Relaxed point defects in TiCu3O4 (C2/m)

Each is one defect in a periodic cell, named by the atoms that it adds and removes. Nearby atoms may have rearranged, and its site needn't be the most stable one. Unless it was free, the lattice is the bulk crystal's, which may come from another functional.

One O vacancy (Cu30O39Ti10, net moment 2 μB), relaxed in r2SCAN:
79
Lattice="2.6322 0 -11.236 7.1421 -7.3411 -5.9804 -7.1421 -7.3411 5.9804" pbc="T T T"
O 8.714 -7.341 -15.44
Cu 5.589 -8.772 -12.578
Cu 5.589 -5.91 -12.578
O 7.404 -8.783 -12.408
O 7.404 -5.899 -12.408
Ti 8.137 -7.341 -11.404
Ti 2.604 -11.733 -11.153
Ti 2.604 -2.95 -11.153
O 3.617 -10.233 -10.464
O 3.534 -7.341 -10.478
O 3.617 -4.449 -10.464
Cu 5.437 -10.245 -10.285
Cu 5.437 -4.437 -10.285
Cu 5.321 -7.341 -10.224
O 7.115 -7.341 -9.836
O 1.424 -11.682 -9.659
O 1.424 -3 -9.659
O 1.374 -8.807 -9.631
O 1.374 -5.876 -9.631
Cu 1.963 -7.341 -8.457
Cu 1.957 -10.288 -8.443
Cu 1.957 -4.394 -8.443
Cu 2.203 -13.364 -8.271
Cu 2.203 -1.318 -8.271
O 2.522 -8.823 -7.271
O 2.522 -5.859 -7.271
O 2.505 -11.795 -7.249
O 2.505 -2.887 -7.249
Cu 4.329 -8.792 -6.946
Cu 4.329 -5.89 -6.946
O 6.136 -8.772 -6.72
O 6.136 -5.91 -6.72
Cu -1.499 -10.295 -6.596
Cu -1.474 -7.341 -6.577
Cu -1.499 -4.388 -6.596
O 0.32 -10.292 -6.422
O 0.343 -7.341 -6.408
O 0.32 -4.39 -6.422
Ti 1.318 -11.75 -5.632
Ti 1.363 -8.806 -5.631
Ti 1.363 -5.876 -5.631
Ti 1.318 -2.932 -5.632
Ti -4.468 -7.341 -5.21
O 2.412 -7.341 -4.862
O 2.332 -10.313 -4.84
O 2.332 -4.369 -4.84
Cu 4.14 -10.309 -4.664
Cu 4.14 -4.374 -4.664
O -3.463 -8.847 -4.465
Cu 4.238 -7.341 -4.547
O -3.463 -5.835 -4.465
Cu -1.653 -8.83 -4.308
Cu -1.653 -5.852 -4.308
O 0.113 -11.774 -4.002
O 0.157 -8.816 -4.03
O 0.157 -5.866 -4.03
O 0.113 -2.908 -4.002
Cu 0.646 -10.282 -2.812
Cu 0.649 -7.341 -2.836
Cu 0.646 -4.4 -2.812
Cu 0.631 -13.185 -2.73
Cu 0.631 -1.497 -2.73
O 1.201 -11.72 -1.615
O 1.151 -8.792 -1.635
O 1.151 -5.89 -1.635
O 1.201 -2.962 -1.615
Cu -3.028 -7.341 -1.182
Cu -2.83 -10.201 -1.032
Cu -2.83 -4.481 -1.032
O -1.022 -10.286 -0.866
O -1.022 -4.397 -0.866
O -1.137 -7.341 -0.831
Ti -0.117 -8.8 -0.052
Ti -0.117 -5.882 -0.052
O -4.872 -8.716 1.084
O -4.872 -5.966 1.084
Cu -3.059 -8.739 1.258
Cu -3.059 -5.944 1.258
O -5.919 -7.341 4.396
